Relaxed crystal structures

Ti2NbZnB4 (P-6m2), relaxed in r2SCAN:
{"group": "P-6m2", "cell": {"a": 3.058, "c": 10.803}, "sites": [["Nb", "1a", 0, 0, 0], ["Ti", "2g", 0, 0, 0.2956], ["B", "2h", "1/3", "2/3", 0.1564], ["B", "2i", "2/3", "1/3", 0.158], ["Zn", "1d", "1/3", "2/3", 0.5]]}

Ti2NbCdB4 (P-6m2), relaxed in r2SCAN:
{"group": "P-6m2", "cell": {"a": 3.078, "c": 11.21}, "sites": [["Nb", "1a", 0, 0, 0], ["Ti", "2g", 0, 0, 0.2829], ["B", "2h", "1/3", "2/3", 0.1504], ["B", "2i", "2/3", "1/3", 0.1517], ["Cd", "1d", "1/3", "2/3", 0.5]]}

Ti2NbCdB4 (P3m1), relaxed in r2SCAN:
{"group": "P3m1", "cell": {"a": 3.053, "c": 11.299}, "sites": [["Ti", "1a", 0, 0, 0], ["Ti", "1a", 0, 0, 0.2786], ["Nb", "1a", 0, 0, 0.7162], ["B", "1b", "1/3", "2/3", 0.143], ["B", "1c", "2/3", "1/3", 0.1444], ["B", "1b", "1/3", "2/3", 0.8585], ["B", "1c", "2/3", "1/3", 0.8591], ["Cd", "1b", "1/3", "2/3", 0.4946]]}

Zr2NbCdB4 (P-6m2), relaxed in r2SCAN:
{"group": "P-6m2", "cell": {"a": 3.177, "c": 11.795}, "sites": [["Nb", "1a", 0, 0, 0], ["Zr", "2g", 0, 0, 0.2814], ["B", "2h", "1/3", "2/3", 0.1393], ["B", "2i", "2/3", "1/3", 0.1401], ["Cd", "1d", "1/3", "2/3", 0.5]]}

Nb2ZnAl5 (P4/mmm), relaxed in r2SCAN:
{"group": "P4/mmm", "cell": {"a": 3.823, "c": 8.619}, "sites": [["Nb", "1a", 0, 0, 0], ["Nb", "1d", 0.5, 0.5, 0.5], ["Zn", "1c", 0.5, 0.5, 0], ["Al", "1b", 0, 0, 0.5], ["Al", "4i", 0, 0.5, 0.2462]]}

Ti3NbN4 (P63/mmc), relaxed in r2SCAN:
{"group": "P6_3/mmc", "cell": {"a": 2.993, "c": 20.168}, "sites": [["Ti", "2a", 0, 0, 0], ["Ti", "4f", "2/3", "1/3", 0.1191], ["Nb", "2c", "1/3", "2/3", 0.25], ["N", "4f", "1/3", "2/3", 0.0614], ["N", "4e", 0, 0, 0.1825]]}

Ti2NbHgB4 (P-6m2), relaxed in r2SCAN:
{"group": "P-6m2", "cell": {"a": 3.09, "c": 11.026}, "sites": [["Nb", "1a", 0, 0, 0], ["Ti", "2g", 0, 0, 0.2869], ["B", "2h", "1/3", "2/3", 0.1523], ["B", "2i", "2/3", "1/3", 0.1541], ["Hg", "1d", "1/3", "2/3", 0.5]]}

Ti2NbHgB4 (P-6m2), relaxed in PBEsol:
{"group": "P-6m2", "cell": {"a": 3.076, "c": 10.927}, "sites": [["Nb", "1a", 0, 0, 0], ["Ti", "2g", 0, 0, 0.2873], ["B", "2h", "1/3", "2/3", 0.1524], ["B", "2i", "2/3", "1/3", 0.154], ["Hg", "1d", "1/3", "2/3", 0.5]]}

Hf2NbHgB4 (P-6m2), relaxed in r2SCAN:
{"group": "P-6m2", "cell": {"a": 3.169, "c": 11.437}, "sites": [["Nb", "1a", 0, 0, 0], ["Hf", "2g", 0, 0, 0.2869], ["B", "2h", "1/3", "2/3", 0.1438], ["B", "2i", "2/3", "1/3", 0.1453], ["Hg", "1d", "1/3", "2/3", 0.5]]}

Hf2NbHgB4 (R-3m), relaxed in r2SCAN:
{"group": "R-3m", "cell": {"a": 3.164, "c": 34.364}, "sites": [["Nb", "3a", 0, 0, 0], ["Hf", "6c", 0, 0, 0.0958], ["B", "6c", 0, 0, 0.285], ["B", "6c", 0, 0, 0.3814], ["Hg", "3b", 0, 0, 0.5]]}

Hf2NbHgB4 (P3m1), relaxed in r2SCAN:
{"group": "P3m1", "cell": {"a": 3.144, "c": 11.605}, "sites": [["Hf", "1a", 0, 0, 0], ["Hf", "1a", 0, 0, 0.2966], ["Nb", "1a", 0, 0, 0.7152], ["B", "1b", "1/3", "2/3", 0.1503], ["B", "1c", "2/3", "1/3", 0.1519], ["B", "1b", "1/3", "2/3", 0.8502], ["B", "1c", "2/3", "1/3", 0.8508], ["Hg", "1b", "1/3", "2/3", 0.5076]]}
